Relaxed structures: P21/c SrNb2O6(011) on P63mc ZnS(10-10) [4H polytype]

1 cell of SrNb2O6(011) on 2 of ZnS(10-10), with [100] along [1-210]; the film is strained by +0.7% and −1.3% in the plane and +0.4% along its normal. The learned potential PET-MAD placed the film on the substrate, for up to three pairs of terminations. DFT then relaxed up to 6 Å on each side of the interface, with the rest of the substrate held and the rest of the film rigid, and the same atoms of each slab alone.

The interface (32 Nb, 96 O, 48 S, 16 Sr and 48 Zn atoms), relaxed in r2SCAN+rVV10:
240
Lattice="7.5918 0 0 0 12.425 0 0 0 53.76" pbc="T T F"
S 3.791 0.62 7.271
S 7.587 0.62 7.271
Zn -0.001 2.664 7.951
Zn 3.795 2.664 7.951
Zn 1.893 12.233 8.331
Zn 5.689 12.233 8.331
S 1.896 9.954 8.402
S 5.692 9.954 8.402
S 1.896 3.836 8.497
S 5.692 3.836 8.497
Zn 1.893 6.008 9.076
Zn 5.689 6.008 9.076
Zn 3.795 9.543 9.546
Zn 7.59 9.543 9.546
S 3.792 7.029 9.654
S 7.588 7.029 9.654
S 1.897 0.694 10.648
S 5.693 0.694 10.648
Zn 1.897 2.979 10.781
Zn 5.693 2.979 10.781
S 3.795 3.869 11.791
S 7.591 3.869 11.791
S 0 10.081 11.825
S 3.795 10.081 11.825
Zn 3.795 12.41 11.8
Zn 7.591 12.41 11.8
Zn 0 6.196 11.863
Zn 3.796 6.196 11.863
S 1.898 6.989 12.905
S 5.694 6.989 12.905
Zn 1.898 9.319 12.905
Zn 5.694 9.319 12.905
S 0 0.776 14.001
S 3.796 0.776 14.001
Zn 0 3.107 14.001
Zn 3.796 3.107 14.001
S 1.898 3.886 15.097
S 5.694 3.886 15.097
Zn 1.898 6.209 15.097
Zn 5.694 6.209 15.097
S 1.898 10.098 15.097
S 5.694 10.098 15.097
Zn 1.898 12.422 15.097
Zn 5.694 12.422 15.097
S 0 6.989 16.192
S 3.796 6.989 16.192
Zn 0 9.319 16.192
Zn 3.796 9.319 16.192
S 1.898 0.776 17.288
S 5.694 0.776 17.288
Zn 1.898 3.107 17.288
Zn 5.694 3.107 17.288
S 0 3.886 18.384
S 3.796 3.886 18.384
Zn 0 6.209 18.384
Zn 3.796 6.209 18.384
S 0 10.098 18.384
S 3.796 10.098 18.384
Zn 0 12.422 18.384
Zn 3.796 12.422 18.384
S 1.898 6.989 19.48
S 5.694 6.989 19.48
Zn 1.898 9.319 19.48
Zn 5.694 9.319 19.48
S 0 0.776 20.576
S 3.796 0.776 20.576
Zn 0 3.107 20.576
Zn 3.796 3.107 20.576
S 5.713 3.886 21.624
Zn 1.956 6.157 21.631
Zn 5.69 0.029 21.724
Zn 1.879 0.07 21.747
S 1.882 3.849 21.656
Zn 5.81 6.195 21.651
S 5.78 10.111 21.713
S 1.936 10.156 21.655
S 3.875 7.044 22.613
Zn 3.816 9.349 22.678
S 0.112 6.98 22.752
Zn 0.128 9.312 22.789
Zn 5.729 3.137 23.825
S 5.493 0.773 23.944
Zn 1.731 3.057 23.879
S 1.629 0.716 24.003
S 3.72 3.899 24.653
Zn 3.886 6.188 24.722
Zn 0.259 5.984 24.887
S 3.801 10.051 24.961
Zn 3.56 0.079 25.062
S 7.534 3.748 25.104
S 0.118 10.092 25.059
Zn 5.789 8.928 25.218
Zn 7.258 12.422 25.236
S 5.933 6.816 25.844
S 2.114 6.949 25.974
Zn 1.925 9.241 26.293
O 6.445 0.029 27.04
O 3.175 0.102 26.987
Sr 4.764 4.207 27.229
Sr 4.733 10.675 27.703
O 4.525 7.754 28.072
O 3.086 2.741 28.178
O 6.306 2.71 28.212
O 2.445 9.431 28.278
O 6.698 9.363 28.468
O 0.923 0.929 28.623
Nb 2.842 0.961 28.612
O 0.75 7.146 28.638
Nb 2.767 7.206 28.556
Nb 6.429 7.283 28.623
Nb 6.606 0.94 28.665
O 3.143 5.409 28.734
O 6.153 5.446 28.791
O 4.701 0.562 29.233
O 0.845 4.045 29.431
Nb 2.611 3.819 29.986
Nb 6.563 3.817 30.043
O 2.44 11.731 30.012
O 4.596 9.993 30.058
O 6.871 11.731 30.079
Nb 2.659 9.929 30.212
O 4.664 3.71 30.3
O 2.897 7.732 30.347
Nb 6.606 9.925 30.301
O 6.246 7.695 30.421
O 2.531 2.029 30.6
O 6.817 2.03 30.637
O 0.828 9.448 30.772
O 2.373 4.856 31.55
O 6.925 4.874 31.562
Sr 0.822 6.943 31.559
Sr 0.862 0.583 31.82
Sr 4.647 1.516 31.848
O 3.073 9.773 32.238
Sr 4.598 7.592 32.296
O 6.14 9.72 32.279
O 4.639 5.137 33.019
O 3.001 0.095 33.163
O 6.247 0.087 33.165
O 2.46 6.852 33.437
O 6.794 6.855 33.442
Nb 2.855 4.677 33.528
Nb 6.543 4.661 33.545
O 0.84 10.89 33.518
O 6.154 2.821 33.637
O 3.116 2.824 33.658
O 0.841 4.527 33.806
Nb 2.862 10.742 33.83
Nb 6.552 10.745 33.807
O 0.82 1.433 34.302
O 4.639 10.612 34.493
Nb 2.601 1.292 34.967
Nb 6.504 1.29 34.99
O 4.618 7.521 34.983
O 2.34 9.216 35.137
Nb 6.504 7.38 35.25
O 6.899 9.22 35.162
O 4.62 1.146 35.268
Nb 2.601 7.36 35.265
O 3.001 5.196 35.352
O 6.254 5.189 35.35
O 2.458 11.942 35.637
O 6.805 11.949 35.633
O 0.82 6.901 35.772
O 2.354 2.313 36.521
O 6.903 2.322 36.511
Sr 0.837 4.429 36.516
Sr 0.838 10.436 36.871
Sr 4.636 11.477 36.927
Sr 4.636 5.061 37.277
O 3.12 7.18 37.272
O 6.163 7.17 37.284
O 4.652 2.59 38.019
O 3.015 9.973 38.162
O 6.261 9.966 38.165
O 2.474 4.306 38.437
O 6.808 4.309 38.442
Nb 2.869 2.131 38.528
Nb 6.557 2.114 38.545
O 0.854 8.343 38.518
O 6.168 0.275 38.637
O 3.13 0.277 38.658
O 0.855 1.98 38.806
Nb 2.875 8.196 38.83
Nb 6.566 8.198 38.807
O 0.834 11.311 39.302
O 4.653 8.066 39.493
O 4.632 4.975 39.983
Nb 2.615 11.17 39.967
Nb 6.517 11.168 39.99
O 2.354 6.67 40.137
Nb 6.517 4.834 40.25
O 6.913 6.673 40.162
O 6.268 2.643 40.35
Nb 2.615 4.814 40.264
O 4.633 11.024 40.268
O 3.015 2.649 40.352
O 2.472 9.396 40.636
O 6.818 9.402 40.633
O 0.834 4.354 40.771
Sr 0.843 1.933 41.487
O 2.385 12.238 41.507
O 6.889 12.243 41.506
Sr 0.848 7.905 41.903
Sr 4.644 8.836 41.97
Sr 4.639 2.595 42.198
O 3.073 4.595 42.252
O 6.213 4.587 42.257
O 4.642 0.125 43.069
O 2.992 7.296 43.075
O 6.299 7.294 43.075
O 2.495 1.913 43.44
O 6.782 1.916 43.443
Nb 2.813 11.949 43.483
Nb 6.482 11.95 43.483
O 3.057 10.155 43.551
O 6.231 10.157 43.554
O 0.848 11.948 43.712
O 0.849 5.563 43.776
Nb 2.848 5.626 43.843
Nb 6.465 5.626 43.841
O 0.847 8.747 44.316
O 4.647 5.297 44.388
O 4.644 8.6 44.96
Nb 2.709 8.611 45.074
Nb 6.578 8.611 45.077
Nb 2.681 2.158 45.227
Nb 6.59 2.158 45.229
O 2.9 0.101 45.315
O 6.389 0.102 45.318
O 2.444 4.002 45.365
O 6.846 4 45.376
O 4.641 2.258 45.485
O 2.523 6.801 45.63
O 6.766 6.801 45.632
O 0.849 1.795 46.041
Sr 0.848 11.478 46.278
Sr 0.85 5.405 46.508
O 2.395 9.624 46.494
O 6.894 9.624 46.498

The strained slab of P21/c SrNb2O6(011) alone (32 Nb, 96 O and 16 Sr atoms), relaxed in r2SCAN+rVV10:
144
Lattice="7.5918 0 0 0 12.425 0 0 0 33.6" pbc="T T F"
Sr 4.621 4.113 7.194
O 3.061 12.31 7.206
O 6.184 12.311 7.206
Sr 4.623 10.456 7.4
O 4.623 7.708 7.645
O 2.947 2.718 8.071
O 6.296 2.719 8.069
O 0.83 7.261 8.17
O 3.031 5.518 8.368
O 6.211 5.519 8.365
O 2.569 9.413 8.368
O 6.676 9.412 8.368
Nb 2.785 7.361 8.456
Nb 6.473 7.362 8.457
Nb 2.761 0.901 8.63
Nb 6.483 0.903 8.629
O 0.826 0.921 8.748
O 0.825 4.223 9.291
O 4.622 0.758 9.381
Nb 2.63 3.887 9.85
Nb 6.608 3.891 9.848
O 4.621 3.951 9.916
O 4.623 9.991 9.978
O 2.419 11.779 10.147
O 6.825 11.778 10.148
O 2.958 7.616 10.245
O 6.297 7.615 10.245
Nb 2.655 9.983 10.206
Nb 6.58 9.982 10.208
O 2.49 2.21 10.616
O 6.753 2.213 10.613
O 0.829 9.401 10.639
O 2.392 4.91 11.444
O 6.853 4.919 11.438
Sr 0.832 6.93 11.505
Sr 0.825 0.697 11.732
Sr 4.624 1.571 11.787
Sr 4.628 7.57 12.195
O 3.096 9.701 12.186
O 6.165 9.694 12.19
O 4.636 5.15 12.921
O 2.999 0.108 13.065
O 6.245 0.101 13.067
O 2.458 6.866 13.339
O 6.792 6.869 13.344
Nb 2.853 4.691 13.43
Nb 6.541 4.675 13.447
O 0.838 10.903 13.421
O 6.152 2.835 13.539
O 3.114 2.838 13.56
O 0.839 4.541 13.708
Nb 2.859 10.756 13.732
Nb 6.55 10.758 13.709
O 0.818 1.446 14.204
O 4.637 10.626 14.396
Nb 2.599 1.306 14.869
Nb 6.501 1.304 14.892
O 4.616 7.535 14.886
O 2.338 9.23 15.04
O 6.897 9.234 15.065
O 4.617 1.16 15.17
Nb 2.599 7.374 15.167
Nb 6.501 7.394 15.152
O 2.999 5.21 15.254
O 6.252 5.203 15.252
O 2.456 11.956 15.539
O 6.802 11.963 15.536
O 0.818 6.915 15.674
O 2.352 2.327 16.423
O 6.901 2.336 16.413
Sr 0.835 4.443 16.418
Sr 0.836 10.45 16.773
Sr 4.634 11.491 16.83
Sr 4.634 5.075 17.179
O 3.118 7.194 17.174
O 6.161 7.183 17.186
O 4.65 2.604 17.921
O 3.013 9.987 18.065
O 6.259 9.98 18.067
O 2.472 4.319 18.339
O 6.806 4.323 18.344
Nb 2.867 2.144 18.43
Nb 6.555 2.128 18.447
O 0.852 8.357 18.42
O 6.166 0.289 18.539
O 3.128 0.291 18.56
O 0.853 1.994 18.708
Nb 2.873 8.209 18.732
Nb 6.564 8.212 18.709
O 0.832 11.325 19.204
O 4.651 8.079 19.395
O 4.629 4.989 19.886
Nb 2.612 11.184 19.869
Nb 6.515 11.182 19.892
O 2.352 6.683 20.04
O 6.911 6.687 20.064
Nb 2.612 4.827 20.167
Nb 6.515 4.848 20.152
O 4.631 11.038 20.17
O 3.013 2.663 20.254
O 6.266 2.657 20.252
O 2.47 9.409 20.539
O 6.816 9.416 20.536
O 0.832 4.368 20.674
Sr 0.841 1.946 21.39
O 2.383 12.252 21.409
O 6.887 12.257 21.408
Sr 0.846 7.918 21.805
Sr 4.642 8.85 21.872
Sr 4.637 2.609 22.101
O 3.071 4.609 22.155
O 6.211 4.601 22.16
O 4.64 0.139 22.971
O 2.99 7.31 22.977
O 6.297 7.308 22.978
O 2.493 1.927 23.342
O 6.78 1.929 23.345
Nb 2.811 11.963 23.386
Nb 6.48 11.964 23.385
O 3.054 10.169 23.453
O 6.228 10.171 23.456
O 0.845 11.962 23.614
O 0.847 5.577 23.678
Nb 2.845 5.64 23.745
Nb 6.462 5.64 23.743
O 0.845 8.761 24.219
O 4.645 5.311 24.29
O 4.642 8.614 24.862
Nb 2.707 8.625 24.976
Nb 6.576 8.625 24.98
Nb 2.678 2.172 25.129
Nb 6.588 2.172 25.131
O 2.897 0.115 25.218
O 6.387 0.116 25.221
O 2.442 4.016 25.267
O 6.844 4.013 25.278
O 4.638 2.272 25.387
O 2.521 6.815 25.532
O 6.764 6.815 25.534
O 0.847 1.809 25.944
Sr 0.846 11.492 26.18
Sr 0.848 5.418 26.41
O 2.393 9.638 26.396
O 6.891 9.638 26.401

The interface (32 Nb, 96 O, 48 S, 16 Sr and 48 Zn atoms), relaxed in r2SCAN+rVV10:
240
Lattice="7.5918 0 0 0 12.425 0 0 0 53.76" pbc="T T F"
S 3.791 0.62 6.965
S 7.587 0.62 6.965
Zn -0.001 2.664 7.645
Zn 3.795 2.664 7.645
Zn 1.893 12.233 8.026
Zn 5.689 12.233 8.026
S 1.896 9.954 8.097
S 5.692 9.954 8.097
S 1.896 3.836 8.191
S 5.692 3.836 8.191
Zn 1.893 6.008 8.77
Zn 5.689 6.008 8.77
Zn 3.795 9.543 9.24
Zn 7.59 9.543 9.24
S 3.792 7.029 9.348
S 7.588 7.029 9.348
S 1.897 0.694 10.342
S 5.693 0.694 10.342
Zn 1.897 2.979 10.476
Zn 5.693 2.979 10.476
S 3.795 3.869 11.486
S 7.591 3.869 11.486
S 0 10.081 11.519
S 3.795 10.081 11.519
Zn 3.795 12.41 11.495
Zn 7.591 12.41 11.495
Zn 0 6.196 11.557
Zn 3.796 6.196 11.557
S 1.898 6.989 12.599
S 5.694 6.989 12.599
Zn 1.898 9.319 12.599
Zn 5.694 9.319 12.599
S 0 0.776 13.695
S 3.796 0.776 13.695
Zn 0 3.107 13.695
Zn 3.796 3.107 13.695
S 1.898 3.886 14.791
S 5.694 3.886 14.791
Zn 1.898 6.209 14.791
Zn 5.694 6.209 14.791
S 1.898 10.098 14.791
S 5.694 10.098 14.791
Zn 1.898 12.422 14.791
Zn 5.694 12.422 14.791
S 0 6.989 15.887
S 3.796 6.989 15.887
Zn 0 9.319 15.887
Zn 3.796 9.319 15.887
S 1.898 0.776 16.982
S 5.694 0.776 16.982
Zn 1.898 3.107 16.982
Zn 5.694 3.107 16.982
S 0 3.886 18.078
S 3.796 3.886 18.078
Zn 0 6.209 18.078
Zn 3.796 6.209 18.078
S 0 10.098 18.078
S 3.796 10.098 18.078
Zn 0 12.422 18.078
Zn 3.796 12.422 18.078
S 1.898 6.989 19.174
S 5.694 6.989 19.174
Zn 1.898 9.319 19.174
Zn 5.694 9.319 19.174
S 0 0.776 20.27
S 3.796 0.776 20.27
Zn 0 3.107 20.27
Zn 3.796 3.107 20.27
Zn 1.901 12.419 21.333
Zn 5.691 12.419 21.333
S 1.898 3.867 21.357
S 5.694 3.866 21.357
Zn 1.892 6.191 21.361
Zn 5.7 6.191 21.361
S 1.897 10.095 21.371
S 5.695 10.095 21.371
S 3.796 6.935 22.428
Zn 0 9.206 22.407
Zn 3.796 9.225 22.432
S 0 6.921 22.476
S 1.918 0.853 23.563
S 5.675 0.853 23.563
Zn 1.948 3.317 23.627
Zn 5.646 3.317 23.627
Zn 0.001 12.234 24.065
Zn 3.796 12.193 24.202
S 3.796 10.018 24.625
S 7.591 10.083 24.608
S 0.001 3.837 24.739
Zn 3.796 6.147 24.668
S 3.797 3.844 24.821
Zn 0 6.17 24.761
S 1.915 6.969 25.741
S 5.677 6.969 25.742
Zn 1.822 9.271 25.722
Zn 5.769 9.271 25.725
Sr 7.588 2.358 27.417
O 2.14 10.081 27.457
O 5.446 10.081 27.457
Sr 3.794 8.123 27.88
O 3.795 5.508 28.16
O 1.86 0.537 28.308
O 5.724 0.539 28.305
O 7.59 4.989 28.289
O 2.055 3.286 28.732
O 5.531 3.287 28.731
Nb 1.942 5.162 28.746
Nb 5.649 5.165 28.746
O 1.665 7.222 28.808
O 5.922 7.223 28.809
Nb 1.906 11.198 28.921
Nb 5.68 11.201 28.921
O 7.588 11.04 29.08
O 3.793 11.054 29.531
O 7.588 2.003 29.733
Nb 1.873 1.709 30.167
Nb 5.705 1.714 30.165
O 3.79 1.721 30.351
O 3.793 7.718 30.375
O 1.67 9.6 30.49
O 5.914 9.6 30.494
O 2.06 5.37 30.556
O 5.53 5.371 30.556
Nb 1.818 7.786 30.6
Nb 5.759 7.786 30.604
O 1.707 12.376 30.837
O 5.877 12.38 30.833
O 7.59 7.247 31.088
O 1.571 2.652 31.781
O 6.012 2.661 31.775
Sr 0.001 4.699 31.858
Sr 7.586 10.902 32.051
Sr 3.795 11.706 32.094
Sr 3.797 5.321 32.492
O 2.279 7.433 32.563
O 5.32 7.428 32.569
O 3.806 2.904 33.269
O 2.168 10.287 33.413
O 5.415 10.28 33.415
O 1.628 4.619 33.687
O 5.962 4.622 33.692
Nb 2.023 2.444 33.778
Nb 5.711 2.428 33.795
O 0.008 8.657 33.769
O 2.284 0.591 33.908
O 5.322 0.588 33.887
O 0.009 2.294 34.056
Nb 2.029 8.509 34.08
Nb 5.72 8.511 34.057
O 7.58 11.625 34.552
O 3.807 8.379 34.744
O 3.785 5.288 35.234
Nb 1.768 11.484 35.217
Nb 5.671 11.482 35.24
O 1.508 6.983 35.388
O 6.067 6.987 35.413
Nb 1.768 5.127 35.515
Nb 5.671 5.147 35.5
O 3.787 11.338 35.518
O 2.169 2.963 35.602
O 5.422 2.957 35.6
O 1.626 9.709 35.887
O 5.972 9.716 35.884
O 7.579 4.668 36.022
O 1.522 0.08 36.771
O 6.071 0.089 36.761
Sr 0.004 2.196 36.766
Sr 0.005 8.203 37.121
Sr 3.804 9.244 37.178
Sr 3.804 2.828 37.527
O 2.287 4.947 37.522
O 5.331 4.937 37.534
O 3.82 0.357 38.269
O 2.182 7.74 38.413
O 5.429 7.733 38.415
O 1.641 2.073 38.687
O 5.975 2.076 38.692
O 0.021 6.11 38.768
Nb 2.037 12.322 38.778
Nb 5.725 12.306 38.795
O 2.298 10.469 38.908
O 5.335 10.467 38.887
Nb 2.043 5.963 39.08
Nb 5.734 5.965 39.057
O 0.023 12.172 39.056
O 0.002 9.078 39.552
O 3.821 5.833 39.744
O 3.799 2.742 40.233
Nb 1.782 8.937 40.217
Nb 5.685 8.935 40.24
O 1.522 4.437 40.388
O 6.08 4.44 40.413
Nb 1.782 2.58 40.515
Nb 5.685 2.601 40.5
O 3.801 8.791 40.518
O 2.182 0.416 40.602
O 5.436 0.41 40.6
O 1.639 7.163 40.887
O 5.986 7.17 40.884
O 0.001 2.121 41.022
Sr 0.012 12.103 41.735
O 1.548 9.978 41.77
O 6.056 9.987 41.767
Sr 0.015 5.654 42.132
Sr 3.813 6.604 42.179
Sr 3.808 0.357 42.447
O 2.274 2.385 42.501
O 5.349 2.379 42.513
O 2.174 5.124 43.34
O 5.452 5.119 43.347
O 3.809 10.316 43.313
O 1.67 12.069 43.672
O 5.949 12.073 43.677
O 0.021 3.452 43.753
Nb 1.999 9.722 43.767
Nb 5.645 9.721 43.767
O 2.317 7.919 43.865
O 5.308 7.919 43.863
O 0.013 9.655 43.986
Nb 1.956 3.423 44.069
Nb 5.721 3.421 44.071
O 0.015 6.536 44.516
O 3.81 3.184 44.682
Nb 1.831 6.414 45.299
Nb 5.788 6.414 45.297
O 1.626 1.807 45.434
O 5.98 1.808 45.449
O 3.813 6.237 45.498
Nb 1.837 12.415 45.457
Nb 5.776 12.412 45.461
O 2.078 10.305 45.568
O 5.537 10.307 45.569
O 3.804 0.073 45.772
O 1.705 4.592 45.865
O 5.926 4.592 45.866
O 0.011 12.012 46.239
Sr 0.013 9.322 46.554
O 1.523 7.418 46.73
O 6.097 7.422 46.726
Sr 3.815 4.142 46.813

The strained slab of P21/c SrNb2O6(011) alone (32 Nb, 96 O and 16 Sr atoms), relaxed in r2SCAN+rVV10:
144
Lattice="7.5918 0 0 0 12.425 0 0 0 33.6" pbc="T T F"
Sr 7.589 0.93 7.134
O 2.281 10.055 7.219
O 5.305 10.056 7.219
Sr 3.795 8.147 7.383
O 3.795 5.446 7.696
O 2.106 0.464 8.086
O 5.48 0.465 8.084
O 0 4.97 8.134
O 1.727 7.159 8.365
O 5.861 7.158 8.367
O 7.589 11.24 8.444
O 2.175 3.245 8.532
O 5.414 3.245 8.527
Nb 1.966 5.062 8.476
Nb 5.627 5.064 8.475
Nb 1.973 11.058 8.653
Nb 5.614 11.059 8.654
O 7.589 1.858 9.265
O 3.793 10.924 9.43
Nb 1.877 1.625 9.879
Nb 5.702 1.629 9.875
O 3.794 7.821 9.957
O 1.493 9.544 10.078
O 6.093 9.543 10.08
O 3.791 1.587 10.202
Nb 1.816 7.74 10.175
Nb 5.762 7.74 10.178
O 2.127 5.413 10.262
O 5.464 5.412 10.261
O 7.591 7.167 10.646
O 1.639 12.34 10.597
O 5.947 12.343 10.593
O 1.526 2.654 11.446
O 6.06 2.663 11.437
Sr 0.001 4.699 11.508
Sr 7.587 10.876 11.773
Sr 3.794 11.788 11.814
Sr 3.797 5.359 12.202
O 2.268 7.492 12.175
O 5.335 7.484 12.178
O 3.806 2.919 12.921
O 2.168 10.302 13.065
O 5.415 10.294 13.067
O 1.628 4.634 13.34
O 5.962 4.638 13.345
Nb 5.711 2.443 13.448
Nb 2.023 2.459 13.431
O 0.008 8.672 13.421
O 5.322 0.603 13.54
O 2.284 0.606 13.561
O 0.009 2.309 13.708
Nb 2.029 8.524 13.733
Nb 5.72 8.527 13.71
O 7.58 11.64 14.205
O 3.807 8.394 14.396
O 3.785 5.303 14.886
Nb 1.768 11.499 14.87
Nb 5.671 11.497 14.893
O 1.508 6.998 15.04
O 6.067 7.002 15.065
Nb 1.768 5.142 15.167
Nb 5.671 5.162 15.152
O 3.787 11.353 15.171
O 2.169 2.978 15.255
O 5.422 2.971 15.253
O 1.626 9.724 15.539
O 5.972 9.731 15.536
O 7.579 4.683 15.674
O 1.522 0.095 16.424
O 6.071 0.104 16.414
Sr 0.004 2.211 16.419
Sr 0.005 8.218 16.774
Sr 3.804 9.259 16.83
Sr 3.804 2.843 17.18
O 2.287 4.962 17.174
O 5.331 4.952 17.186
O 3.82 0.372 17.921
O 5.429 7.748 18.067
O 2.182 7.755 18.065
O 1.641 2.088 18.34
O 5.975 2.091 18.345
O 0.021 6.125 18.421
Nb 2.037 12.338 18.43
Nb 5.725 12.321 18.448
O 5.335 10.482 18.54
O 2.298 10.484 18.56
Nb 2.043 5.978 18.732
Nb 5.734 5.98 18.71
O 0.023 12.187 18.708
O 0.002 9.093 19.205
O 3.821 5.848 19.396
O 3.799 2.757 19.886
Nb 1.782 8.952 19.87
Nb 5.685 8.95 19.893
O 1.522 4.452 20.04
O 6.08 4.455 20.065
Nb 1.782 2.595 20.167
Nb 5.685 2.616 20.152
O 3.801 8.806 20.171
O 2.182 0.431 20.255
O 5.436 0.425 20.253
O 1.639 7.178 20.539
O 5.986 7.184 20.536
O 0.001 2.136 20.674
O 1.548 9.993 21.423
O 6.056 10.002 21.42
Sr 0.012 12.118 21.387
Sr 0.015 5.669 21.784
Sr 3.813 6.619 21.832
Sr 3.808 0.372 22.099
O 2.274 2.4 22.153
O 5.349 2.394 22.165
O 2.174 5.139 22.992
O 5.452 5.134 22.999
O 3.809 10.331 22.965
O 1.67 12.084 23.324
O 5.949 12.088 23.329
O 0.021 3.467 23.405
Nb 1.999 9.737 23.419
Nb 5.645 9.736 23.419
O 2.317 7.934 23.518
O 5.308 7.934 23.515
O 0.013 9.669 23.638
Nb 1.956 3.438 23.721
Nb 5.721 3.436 23.724
O 0.015 6.551 24.168
O 3.81 3.199 24.335
Nb 5.788 6.429 24.95
Nb 1.831 6.429 24.952
Nb 1.837 0.005 25.109
Nb 5.776 0.002 25.113
O 1.626 1.822 25.087
O 5.98 1.823 25.101
O 3.813 6.252 25.15
O 2.078 10.32 25.22
O 5.537 10.322 25.221
O 3.804 0.088 25.425
O 1.705 4.607 25.517
O 5.926 4.607 25.519
O 0.011 12.027 25.891
Sr 0.013 9.337 26.206
O 1.523 7.433 26.383
O 6.097 7.437 26.378
Sr 3.815 4.157 26.465
